Relaxed structures: amorphous SiO2/HfO2 with an oxide layer of 75% Ti and 25% Zr

Each slab has the added oxide between SiO2 below and HfO2 above. Learned potentials melted, quenched and relaxed it. DFT then relaxed only its middle, for up to 12 steps.

A slab (Hf24O112Si24Ti6Zr2), relaxed in r2SCAN:
168
Lattice="10.5 0 0 0 10.5 0 0 0 29" pbc="T T F"
O 3.696 0.195 5.292
O 1.957 2.213 5.33
O 0.95 10.071 5.379
O 6.264 9.827 5.492
O 7.103 7.134 5.666
O 8.821 9.131 5.675
Si 2.177 0.62 5.752
O 6.562 4.452 5.76
O 1.336 4.87 5.846
O 9.173 5.46 5.756
O 0.394 7.495 6.007
Si 5.102 0.3 6.149
O 3.919 3.954 6.105
Si 7.304 8.705 6.12
Si 2.313 3.588 6.196
Si 7.601 5.665 6.203
Si 10.387 9.056 6.163
O 5.554 1.892 6.269
Si 0.138 5.901 6.357
Si 5.445 3.518 6.563
O 2.238 0.575 7.361
O 4.855 10.169 7.633
O 2.057 3.175 7.744
O 6.982 8.707 7.734
O 10.259 9.547 7.706
O 7.612 5.646 7.825
O 0.058 5.784 7.971
O 5.776 3.847 8.153
Si 1.889 1.726 8.428
O 4.657 7.613 8.538
Si 5.565 8.991 8.499
O 0.335 1.472 8.825
Si 6.919 4.729 8.957
O 2.07 7.171 8.971
Si 10.296 10.442 9.034
O 8.031 3.475 9.167
O 8.737 0.564 9.274
Si 0.851 6.125 9.289
O 2.803 1.363 9.69
Si 3.522 7.326 9.679
Si 8.196 2.007 9.867
O 1.524 4.83 9.999
O 5.859 9.595 9.998
O 10.157 6.847 10.1
O 6.667 1.643 10.297
O 0.213 9.498 10.26
O 6.625 5.419 10.4
O 3.855 5.949 10.451
O 3.456 8.502 10.806
O 3.754 3.409 10.85
Si 2.874 4.753 10.92
Si 6.021 0.36 11.028
Si 3.332 1.868 11.126
O 9.157 2.312 11.148
Si 10.391 8.108 11.059
O 4.564 0.902 11.568
O 1.22 7.663 11.875
Si 7.01 5.305 12.003
O 9.158 8.21 12.048
O 8.511 4.673 12.081
Si 2.504 8.606 12.114
O 2.093 1.989 12.194
O 7.034 0.015 12.3
O 2.34 4.941 12.421
O 1.964 10.069 12.366
Si 9.117 3.224 12.47
O 10.143 0.727 12.928
O 6.053 4.353 12.902
O 7.153 6.685 12.885
Si 1.268 0.841 13.056
O 0.035 3.48 13.196
Ti 8.39 0.461 13.463
O 8.094 2.467 13.537
O 3.191 8.085 13.464
Ti 8.694 7.417 13.646
Ti 1.513 4.317 13.865
O 9.864 6.179 14.319
O 9.005 9.282 14.279
O 1.626 1.015 14.6
O 2.925 3.47 14.691
Zr 6.64 3.739 14.732
O 2.129 5.954 14.727
O 4.467 0.336 14.892
Si 2.586 7.555 14.864
O 7.621 0.566 15.25
O 7.876 7.48 15.486
O 5.41 5.182 15.659
O 3.968 7.287 15.683
O 1.413 8.258 15.657
Hf 3.074 1.615 15.786
O 8.194 4.37 15.778
O 5.538 2.514 15.852
Ti 5.768 0.501 16.045
O 0.631 4.101 15.986
Ti 9.783 5.283 15.974
Hf 3.413 5.065 16.067
Zr 5.931 7.254 16.09
Hf 8.414 9.351 16.183
O 6.378 9.284 16.644
O 3.253 3.334 17.183
O 4.363 0.846 17.375
O 1.913 1.162 17.386
O 10.165 6.423 17.432
O 9.947 9.273 17.426
O 2.551 6.163 17.513
O 9.678 1.476 17.729
Hf 1.189 8.108 17.726
O 2.947 8.944 17.742
O 6.775 1.314 17.802
O 6.311 6.77 17.825
Hf 0.881 2.763 18.112
Hf 5.072 2.753 18.122
Ti 8.211 2.535 18.303
O 9.53 3.919 18.343
O 6.829 3.855 18.438
Hf 3.03 10.417 18.971
O 4.509 4.426 19.116
Hf 9.922 0.064 19.279
O 1.347 4.341 19.305
Hf 10.041 5.61 19.336
O 1.132 9.539 19.342
Hf 6.267 5.639 19.401
Hf 2.94 5.661 19.408
O 8.127 9.64 19.364
Hf 6.369 0.04 19.466
O 4.744 9.558 19.55
O 1.141 6.91 19.706
O 0.932 1.667 19.773
O 4.813 1.699 19.784
O 8.201 6.338 19.797
O 8.225 1.746 19.886
O 4.622 6.776 19.912
O 2.905 0.41 21.484
O 6.41 0.411 21.484
O 9.909 0.41 21.485
O 2.913 5.661 21.484
O 6.415 5.66 21.48
O 9.91 5.66 21.483
O 2.914 2.938 21.684
O 6.416 2.939 21.681
O 9.913 2.938 21.682
O 2.913 8.189 21.678
O 6.411 8.188 21.675
O 9.913 8.188 21.678
Hf 1.162 1.826 21.97
Hf 4.665 1.828 21.968
Hf 8.163 1.826 21.97
Hf 1.163 7.077 21.965
Hf 4.662 7.077 21.964
Hf 8.162 7.076 21.963
Hf 2.914 4.412 23.07
Hf 6.416 4.415 23.068
Hf 9.913 4.412 23.07
Hf 2.911 9.664 23.069
Hf 6.411 9.661 23.067
Hf 9.911 9.663 23.068
O 1.16 0.458 23.442
O 4.659 0.459 23.44
O 8.161 0.459 23.445
O 1.164 5.707 23.439
O 4.665 5.709 23.438
O 8.162 5.712 23.441
O 1.162 3.266 23.498
O 4.666 3.268 23.495
O 8.164 3.269 23.495
O 1.162 8.517 23.491
O 4.662 8.517 23.491
O 8.16 8.518 23.488

A slab (Hf24O112Si24Ti6Zr2), relaxed in r2SCAN:
168
Lattice="10.5 0 0 0 10.5 0 0 0 29" pbc="T T F"
O 8.274 3.358 5.192
O 6.327 1.685 5.273
O 5.627 4.313 5.507
O 10.084 5.055 5.601
O 4.597 10.316 5.633
O 1.891 0.118 5.732
Si 6.782 3.162 5.764
O 0.167 2.249 5.906
Si 9.652 3.538 6.048
O 9.786 10.264 6.033
O 1.067 7.062 6.054
O 9.02 7.674 6.073
O 7.184 9.766 6.136
Si 5.993 0.391 6.201
O 3.303 5.57 6.348
O 3.271 8.268 6.273
Si 0.534 0.724 6.436
Si 10.114 6.482 6.411
Si 3.222 9.884 6.354
Si 8.67 9.215 6.564
Si 4.653 4.762 6.773
Si 2.508 6.942 6.766
O 6.888 3.154 7.392
O 4.352 3.371 7.609
O 9.363 3.619 7.631
O 5.704 0.952 7.725
O 5.41 5.811 7.739
O 3.261 10.345 7.905
O 9.987 6.098 8.003
O 0.81 0.624 8.065
Si 5.638 2.513 8.198
O 8.748 9.251 8.185
O 2.224 7.022 8.358
Si 9.175 4.836 8.67
O 6.569 7.898 8.683
O 7.698 5.417 8.934
Si 6.348 6.304 8.939
Si 2.168 0.381 8.955
Si 7.723 8.91 9.366
O 1.693 9.41 9.712
O 2.369 1.732 9.78
O 5.69 2.611 9.776
Si 2.005 7.79 9.771
O 6.896 10.231 9.832
O 9.905 4.527 10.055
O 5.709 6.087 10.423
O 0.965 6.754 10.494
O 4.161 10.344 10.537
O 3.346 7.763 10.705
O 8.652 8.539 10.66
O 1.849 4.173 10.803
Si 0.597 5.215 10.909
Si 5.764 10.334 10.944
Si 2.313 2.651 11.115
Si 5.399 2.644 11.363
Si 3.918 9.005 11.534
O 3.826 2.674 11.696
O 5.557 8.946 11.803
O 6.035 1.179 11.855
O 6.073 3.973 11.942
Si 5.578 5.544 11.951
Si 9.203 9.11 12.105
O 10.187 10.427 12.109
O 1.323 1.972 12.181
O 0.016 5.319 12.41
O 4.011 5.587 12.452
O 9.989 7.897 12.815
O 3.189 9.344 12.919
O 7.911 9.665 12.915
Si 0.135 1.221 12.997
O 6.389 6.33 13.098
O 9.452 2.296 13.339
Si 0.197 6.568 13.426
O 1.783 6.701 13.727
Ti 7.115 0.409 13.975
O 6.671 2.243 14.032
Ti 3.2 5.603 14.061
O 2.106 3.996 14.372
O 0.828 0.845 14.461
O 3.544 1.477 14.47
Ti 3.761 10.127 14.5
O 5.599 10.253 14.68
O 4.853 4.437 14.819
O 9.947 6.175 14.813
Zr 8.474 2.918 15.015
Zr 6.269 6.097 15.084
O 8.4 0.741 15.239
Ti 1.846 2.477 15.194
O 7.634 4.681 15.169
O 4.135 6.79 15.194
Hf 5.091 2.639 15.37
O 10.209 8.89 15.539
O 7.479 7.711 15.715
Ti 9.311 7.423 15.955
O 3.299 9.336 15.976
O 0.107 2.563 16.167
Hf 10.089 0.156 16.368
O 6.794 2.435 16.468
O 3.217 2.737 16.464
Hf 3.837 7.682 17.064
O 5.722 6.497 17.262
O 1.194 10.454 17.448
O 2.03 7.099 17.5
O 8.596 9.612 17.612
O 8.941 6.916 17.683
O 8.862 4.167 17.825
O 5.339 9.088 17.809
Hf 7.124 8.023 17.916
O 1.583 4.392 17.978
O 5.247 3.77 18.102
Ti 0.051 3.223 18.247
O 9.234 1.665 18.253
Hf 7.25 2.914 18.327
Hf 3.211 3.052 18.436
O 3.847 1.219 18.853
O 1.422 2.09 19.019
O 3.899 6.814 19.104
Hf 1.923 6.027 19.193
Hf 1.815 0.115 19.299
O 6.811 1.24 19.276
Hf 5.383 5.49 19.293
Hf 8.671 0.076 19.375
Hf 8.943 5.666 19.38
O 7.087 6.691 19.448
Hf 5.211 10.359 19.378
O 0.126 6.634 19.67
O 7.071 9.287 19.794
O 10.261 4.011 19.873
O 7.099 4.21 19.88
O 3.491 4.408 19.885
O 3.427 9.441 19.867
O 0.011 9.819 19.866
O 1.766 0.17 21.509
O 5.267 0.174 21.51
O 8.757 0.174 21.51
O 1.766 5.421 21.514
O 5.267 5.425 21.515
O 8.758 5.426 21.516
O 1.769 2.895 21.704
O 5.271 2.897 21.71
O 8.769 2.898 21.708
O 1.768 8.144 21.706
O 5.269 8.146 21.71
O 8.767 8.147 21.708
Hf 0.019 4.01 21.996
Hf 3.519 4.01 21.996
Hf 7.019 4.015 21.999
Hf 0.019 9.258 21.992
Hf 3.52 9.259 21.993
Hf 7.018 9.264 21.996
Hf 1.769 1.423 23.092
Hf 5.27 1.424 23.096
Hf 8.768 1.425 23.094
Hf 1.769 6.673 23.096
Hf 5.269 6.674 23.1
Hf 8.767 6.675 23.099
O 0.016 0.129 23.462
O 3.518 0.128 23.464
O 7.017 0.13 23.472
O 0.02 2.57 23.521
O 3.518 2.569 23.522
O 7.02 2.572 23.522
O 0.017 5.38 23.467
O 3.519 5.379 23.469
O 7.016 5.381 23.477
O 0.019 7.821 23.522
O 3.518 7.821 23.523
O 7.02 7.823 23.524

A slab (Hf24O112Si24Ti6Zr2), relaxed in r2SCAN:
168
Lattice="10.5 0 0 0 10.5 0 0 0 29" pbc="T T F"
O 10.432 10.447 5.038
O 2.629 0.649 5.138
O 0.204 5.222 5.136
O 7.85 9.579 5.161
O 0.784 2.546 5.316
O 2.8 4.302 5.255
O 8.093 5.905 5.327
O 5.471 4.987 5.367
O 6.049 7.687 5.52
O 9.876 7.841 5.489
O 5.212 10.276 5.535
Si 1.084 0.961 5.619
Si 1.238 4.073 5.717
Si 9.383 9.387 5.731
Si 6.55 6.152 5.834
Si 9.622 6.257 5.836
O 4.524 2.376 5.851
Si 6.425 9.243 5.918
Si 4.026 0.804 6.007
Si 4.257 4.004 5.95
O 1.032 0.646 7.207
O 1.184 4.244 7.329
O 9.28 9.691 7.336
O 6.723 6.075 7.428
O 3.598 0.367 7.54
O 4.113 4.438 7.508
O 9.85 6.064 7.455
O 6.734 9.429 7.521
Si 2.177 0.593 8.329
Si 0.467 5.274 8.349
Si 8.024 10.09 8.284
O 7.815 1.216 8.375
O 5.628 2.714 8.654
Si 4.682 4.006 8.939
Si 6.646 6.169 9.02
O 2.225 2.016 9.092
O 1.536 6.182 9.128
O 10.084 4.307 9.268
Si 6.946 2.11 9.429
O 5.907 7.539 9.4
O 5.662 5.059 9.604
O 1.832 10.091 9.572
O 8.048 5.906 9.791
O 7.936 9.531 9.793
O 3.491 3.966 10.02
O 7.855 3.265 10.142
Si 8.837 4.561 10.246
Si 2.526 2.763 10.479
O 3.441 7.469 10.495
O 6.492 1.096 10.621
Si 1.928 6.852 10.558
Si 5.031 7.733 10.742
O 0.904 8.066 10.822
Si 6.928 10.067 10.974
Si 1.335 9.611 11.071
O 1.181 3.271 11.204
O 5.549 9.226 11.197
O 3.316 1.941 11.618
O 10.482 10.376 11.615
O 9.589 4.789 11.675
O 1.643 5.776 11.745
O 5.459 6.657 11.861
Si 0.65 4.524 12.086
O 2.478 9.67 12.213
O 7.869 10.068 12.278
Si 9.388 10.214 12.817
Ti 3.096 1.681 13.404
Si 5.787 6.798 13.436
O 7.416 6.881 13.536
O 0.765 4.118 13.645
O 4.294 0.435 13.845
O 9.35 1.083 13.771
O 8.079 4.335 13.83
O 9.721 8.945 13.766
O 4.927 8.052 13.979
Hf 3.294 9.116 14.003
O 1.58 1.042 14.112
O 5.205 5.497 14.232
Hf 7.839 2.476 14.381
Si 8.254 5.825 14.47
O 1.711 7.903 14.462
O 6.627 0.863 14.571
O 3.975 2.751 14.67
O 9.856 6.201 14.794
Ti 0.109 8.056 15.099
Ti 0.87 4.636 15.445
Zr 0.213 1.216 15.545
Ti 5.176 1.218 15.503
O 2.438 5.438 15.622
Zr 4.467 4.49 15.692
O 6.272 2.957 15.821
O 9.043 2.589 15.874
O 7.489 5.918 15.855
O 3.298 9.84 15.862
O 0.392 9.722 15.992
O 1.303 2.906 16.089
O 6.115 0.6 17.166
O 3.799 1.642 17.17
O 0.779 7.603 17.212
O 0.376 4.942 17.28
O 5.435 5.111 17.325
Hf 2.094 9.345 17.334
O 8.779 0.61 17.355
O 3.175 7.545 17.376
O 8.615 7.939 17.364
O 1.172 0.895 17.562
Hf 7.586 2.414 17.573
O 3.056 4.247 17.645
O 6.089 7.986 17.636
O 8.131 4.309 17.836
Ti 2.092 6.058 17.832
Hf 7.311 6.219 17.763
Ti 2.321 2.504 17.884
Hf 7.463 9.553 17.858
O 3.661 9.712 18.718
O 6.004 2.695 18.827
Hf 4.797 0.972 18.924
Hf 4.564 7.797 18.879
Hf 10.017 7.821 18.886
Hf 10.117 0.746 18.969
Hf 9.837 4.365 18.968
O 8.935 2.409 19.15
Hf 4.654 4.352 19.102
O 3.465 6.071 19.246
O 0.918 2.724 19.295
O 8.838 6.196 19.268
O 0.913 9.472 19.312
O 8.873 9.553 19.342
O 0.913 6.155 19.351
O 6.239 9.956 19.441
O 3.477 2.503 19.478
O 6.102 6.099 19.549
O 4.911 8.045 20.882
O 10.282 4.396 21.025
O 10.301 0.807 21.079
O 5.014 4.429 21.092
O 10.266 7.818 21.096
O 2.277 7.887 21.141
O 5.089 0.921 21.198
O 2.354 4.425 21.2
O 2.294 0.769 21.286
Hf 1.454 2.632 21.428
Hf 1.247 6.087 21.446
Hf 6.281 9.582 21.434
O 7.549 4.125 21.49
Hf 1.165 9.583 21.51
Hf 6.49 5.952 21.617
O 7.525 7.977 21.661
O 7.6 0.493 22.086
Hf 6.401 2.43 22.576
Hf 3.764 7.86 22.555
Hf 9.128 4.311 22.674
Hf 3.883 4.561 22.709
Hf 9.186 7.652 22.712
Hf 3.816 0.673 22.808
Hf 9.361 0.973 22.807
O 3.04 2.638 22.878
O 0.124 2.636 22.953
O 10.434 6.063 23.016
O 2.621 6.178 23.044
O 5.112 6.389 22.991
O 5.059 9.396 23.003
O 7.994 6.003 23.134
O 2.51 9.52 23.117
O 10.032 9.548 23.16
O 8.211 2.583 23.516
O 5.572 3.916 23.495
O 5.342 1.364 23.815

A slab (Hf24O112Si24Ti6Zr2), relaxed in r2SCAN:
168
Lattice="10.5 0 0 0 10.5 0 0 0 29" pbc="T T F"
O 8.019 7.15 5.266
O 6.321 9.27 5.371
O 5.318 6.712 5.517
O 8.17 0.663 5.721
O 4.869 4.063 5.658
Si 6.573 7.713 5.844
O 5.598 1.404 5.893
O 0.346 6.641 5.913
O 3.066 2.214 6.071
Si 6.651 0.181 6.158
O 2.818 5.676 6.164
O 0.367 1.914 6.309
Si 4.449 5.534 6.258
Si 9.285 6.987 6.304
Si 4.62 2.615 6.391
O 8.524 3.012 6.49
Si 9.27 1.555 6.586
O 1.88 10.378 6.636
Si 1.857 1.486 6.868
Si 1.638 6.504 6.915
O 9.398 8.479 6.957
O 8.886 5.684 7.186
O 2.342 7.92 7.235
O 6.735 7.722 7.463
Si 8.494 4.187 7.603
O 6.513 10.289 7.756
O 9.37 0.597 7.909
O 4.791 5.529 7.853
Si 1.972 9.331 7.869
O 4.869 2.918 7.992
Si 9.541 9.507 8.213
O 7.057 4.287 8.303
O 1.124 5.967 8.381
O 2.27 1.735 8.456
O 9.59 3.572 8.631
Si 5.484 4.293 8.648
Si 6.81 8.898 8.573
O 0.569 9.319 8.706
O 3.149 9.835 8.861
O 8.328 9.036 9.189
Si 2.856 0.756 9.652
O 5.819 8.675 9.832
Si 1.362 5.804 9.944
O 5.428 4.472 10.209
O 4.216 1.305 10.332
Si 9.784 3.568 10.254
O 2.891 5.397 10.269
O 0.373 4.71 10.566
O 1.052 7.245 10.579
O 10.365 2.163 10.764
O 1.848 0.604 10.927
O 8.46 3.845 11.15
O 6.356 2.301 11.368
Ti 4.255 5.16 11.393
Si 5.732 8.366 11.415
O 5.104 6.85 11.631
Si 4.805 2.003 11.657
Si 0.883 1.538 11.849
O 4.017 3.382 12.061
Si 0.694 7.588 12.106
O 9.877 8.526 12.088
O 7.175 8.7 12.067
Si 7.346 3.289 12.193
O 4.537 9.02 12.308
O 1.672 2.639 12.729
O 2.044 8.172 12.781
O 0.033 0.698 12.936
O 6.564 4.569 12.868
O 0.348 6.238 12.909
O 4.712 1.115 13.024
Si 8.513 8.502 12.967
O 3.326 5.611 13.068
Ti 3.724 7.574 13.152
O 7.859 2.353 13.433
Ti 2.76 3.775 13.695
O 8.341 7.081 13.694
O 8.746 9.674 14.084
Si 10.048 0.111 14.342
O 5.254 7.012 14.291
Hf 6.993 5.833 14.38
O 8.878 4.536 14.531
Ti 10.46 5.467 14.477
Ti 4.783 1.197 14.801
O 3.907 2.921 14.789
O 1.406 4.425 14.778
O 0.805 9.73 14.937
O 5.598 10.027 14.904
O 3.197 8.391 15.185
Zr 8.071 2.839 15.343
O 9.661 1.193 15.522
O 3.156 0.475 15.723
Si 2.222 9.607 15.673
Zr 5.308 8.372 15.812
O 6.764 4.51 15.947
O 10.229 6.477 15.934
O 6.5 1.6 15.992
O 6.945 7.173 16.16
O 8.744 2.671 17.34
O 1.841 9.639 17.311
O 4.691 7.211 17.544
Hf 6.489 5.804 17.583
O 5.095 9.845 17.582
Ti 6.419 0.889 17.736
O 1.312 1.779 17.69
O 4.747 1.854 17.713
O 4.718 4.678 17.729
O 8.169 10.362 17.714
Hf 9.91 1.073 17.756
O 1.457 4.665 17.756
Hf 10.348 6.013 17.825
O 1.552 7.176 17.764
O 8.426 5.269 17.909
Hf 3.073 0.816 17.956
Hf 3.119 5.976 18.18
O 6.815 7.569 18.945
O 6.752 2.231 19.033
O 9.916 7.652 18.966
Hf 1.418 8.635 19.123
Hf 1.314 3.294 19.221
Hf 4.878 3.319 19.189
Hf 8.4 3.641 19.16
Hf 4.988 8.585 19.194
Hf 8.317 8.928 19.182
O 9.993 2.269 19.415
O 10.238 10.104 19.422
O 3.075 2.253 19.454
O 6.557 4.722 19.598
O 3.201 7.499 19.571
O 3.1 10.033 19.558
O 3.13 4.736 19.733
O 10.194 4.785 19.657
O 6.543 10.039 19.688
O 1.376 3.638 21.295
O 4.871 3.64 21.298
O 8.381 3.642 21.297
O 1.371 8.889 21.29
O 4.881 8.89 21.291
O 8.376 8.892 21.29
O 1.38 0.918 21.478
O 4.874 0.918 21.484
O 8.377 0.917 21.484
O 1.377 6.164 21.488
O 4.876 6.166 21.486
O 8.374 6.167 21.486
Hf 3.126 5.047 21.78
Hf 10.125 5.048 21.78
Hf 6.625 5.05 21.777
Hf 3.126 10.3 21.769
Hf 6.626 10.301 21.772
Hf 10.128 10.299 21.771
Hf 1.379 2.382 22.876
Hf 4.875 2.383 22.879
Hf 8.379 2.383 22.877
Hf 1.376 7.633 22.875
Hf 4.877 7.635 22.875
Hf 8.376 7.638 22.875
O 6.626 3.676 23.248
O 3.124 8.924 23.237
O 6.628 8.93 23.247
O 10.125 8.928 23.245
O 3.126 1.23 23.304
O 6.626 1.236 23.3
O 10.13 1.233 23.297
O 3.122 3.674 23.254
O 10.13 3.676 23.255
O 3.128 6.484 23.306
O 6.624 6.487 23.304
O 10.124 6.486 23.303

A slab (Hf24O112Si24Ti6Zr2), relaxed in r2SCAN:
168
Lattice="10.5 0 0 0 10.5 0 0 0 29" pbc="T T F"
O 5.676 0.878 5.218
O 5.989 3.707 5.35
O 4.788 8.552 5.434
O 7.83 5.786 5.625
O 5.156 6.067 5.98
Si 5.198 10.013 6.037
Si 5.959 2.256 6.1
Si 6.423 5.077 6.126
O -0.001 6.681 6.073
O 2.629 6.923 6.112
Si 4.192 7.309 6.34
O 2.158 2.069 6.494
O 1.403 4.589 6.489
Si 8.938 6.659 6.48
O 8.448 8.192 6.473
O 8.978 0.225 6.708
O 7.445 2.252 6.723
O 3.774 10.405 6.706
Si 1.363 6.176 6.813
O 10.113 2.678 7.016
O 6.44 9.789 7.058
O 4.737 2.256 7.2
Si 1.163 3.161 7.176
Si 3.377 1.341 7.29
Si 8.837 1.728 7.321
Si 8.029 9.513 7.266
O 6.666 4.734 7.72
O 4.245 7.67 7.937
O 8.926 6.031 7.991
O 1.363 6.406 8.44
O 6.693 7.176 8.561
O 1.645 3.34 8.732
Si 7.486 5.762 8.674
O 2.813 1.052 8.787
O 8.643 1.626 8.928
O 8.263 9.516 8.876
Si 5.213 7.354 9.178
Si 8.314 0.313 9.832
Si 2.175 2.179 9.773
O 4.68 6.08 10.024
Si 0.848 6.337 9.981
O 7.78 5.31 10.18
O 5.117 8.633 10.226
O 10.434 5.004 10.288
O 10.43 7.649 10.343
O 7.005 0.91 10.56
O 3.416 2.755 10.623
O 1.029 1.569 10.711
O 2.185 6.373 10.939
Si 9.015 4.613 11.002
O 9.35 10.234 10.977
O 8.563 3.071 11.172
O 5.944 3.195 11.414
Si 3.735 6.139 11.355
Si 10.114 8.793 11.457
Si 7.22 2.207 11.565
Si 4.38 3.211 11.817
Si 5.071 8.839 11.847
O 3.892 4.739 12.134
O 0.928 9.44 12.056
Ti 0.549 0.812 12.347
O 4.372 7.361 12.329
O 6.531 9.08 12.448
O 9.133 5.274 12.481
O 4.185 10.035 12.524
O 9.095 8.175 12.591
O 7.43 1.468 12.957
O 4.268 2.189 13.07
O 0.129 2.465 13.204
O 2.073 0.848 13.266
O 6.774 6.537 13.395
Ti 8.515 6.631 13.433
Si 3.644 0.746 13.473
Hf 7.656 10.162 13.695
O 9.664 0.132 13.79
O 4.779 4.998 14.502
Ti 5.255 6.832 14.473
Si 0.52 2.825 14.693
O 2.038 3.456 14.912
O 3.378 6.882 14.851
O 6.9 3.209 14.984
O 6.412 0.393 15.126
O 3.771 0.588 15.123
O 5.7 8.439 15.238
O 9.936 3.877 15.251
O 1.088 5.944 15.27
O 8.964 6.361 15.256
Ti 3.07 4.984 15.352
O 8.406 9.053 15.45
O 1.052 9.051 15.52
O 0.836 1.588 15.78
Si 10.158 5.369 15.8
Zr 10.083 10.32 15.757
Ti 5.894 4.276 15.912
O 4.23 3.375 16.14
O 6.28 6.157 16.116
Ti 7.067 1.79 16.234
Hf 2.007 7.571 16.251
O 8.691 1.294 16.372
Hf 2.807 2.026 16.506
Hf 4.992 9.926 16.451
Hf 7.476 7.742 16.658
O 2.946 5.48 17.083
O 3.585 8.536 17.1
O 10.157 5.355 17.387
O 5.907 0.915 17.518
O 6.626 3.473 17.464
O 3.174 0.454 17.776
O 6.403 9.003 17.78
O 10.128 10.134 17.957
O 8.735 7.39 18.113
O 1.197 7.644 18.106
O 2.839 2.958 18.309
O 9.934 2.819 18.467
Hf 9.916 4.579 19.134
Hf 3.078 4.985 19.125
Hf 2.998 8.541 19.079
Hf 10.037 8.509 19.081
O 3.699 6.829 19.315
Hf 6.465 0.006 19.353
Zr 9.869 1.122 19.441
Hf 6.467 3.204 19.423
O 7.754 1.598 19.458
Hf 3.136 1.356 19.594
O 5.128 1.705 19.804
O 4.552 9.667 19.843
O 1.205 1.538 19.938
O 4.772 4.282 19.872
O 8.097 4.323 19.93
O 1.261 4.605 19.899
O 8.37 9.593 19.893
O 1.275 9.284 19.979
O 2.975 5.633 21.549
O 6.472 5.637 21.549
O 9.966 5.638 21.55
O 2.974 0.384 21.55
O 6.473 0.387 21.551
O 9.966 0.388 21.551
O 2.978 3.108 21.741
O 6.479 3.11 21.747
O 9.978 3.112 21.747
O 2.979 8.358 21.743
O 6.479 8.361 21.747
O 9.977 8.362 21.747
Hf 1.228 4.224 22.034
Hf 4.728 4.225 22.034
Hf 8.227 4.228 22.036
Hf 1.229 9.474 22.034
Hf 4.729 9.475 22.035
Hf 8.227 9.478 22.038
Hf 2.978 1.639 23.134
Hf 6.478 1.64 23.137
Hf 9.977 1.641 23.136
Hf 2.979 6.888 23.132
Hf 6.478 6.888 23.136
Hf 9.977 6.891 23.135
O 1.225 0.345 23.504
O 4.729 0.345 23.506
O 8.223 0.348 23.511
O 1.225 5.595 23.502
O 4.728 5.594 23.505
O 8.223 5.598 23.509
O 1.231 2.786 23.56
O 4.726 2.787 23.561
O 8.229 2.79 23.562
O 1.23 8.036 23.559
O 4.728 8.036 23.561
O 8.229 8.039 23.563
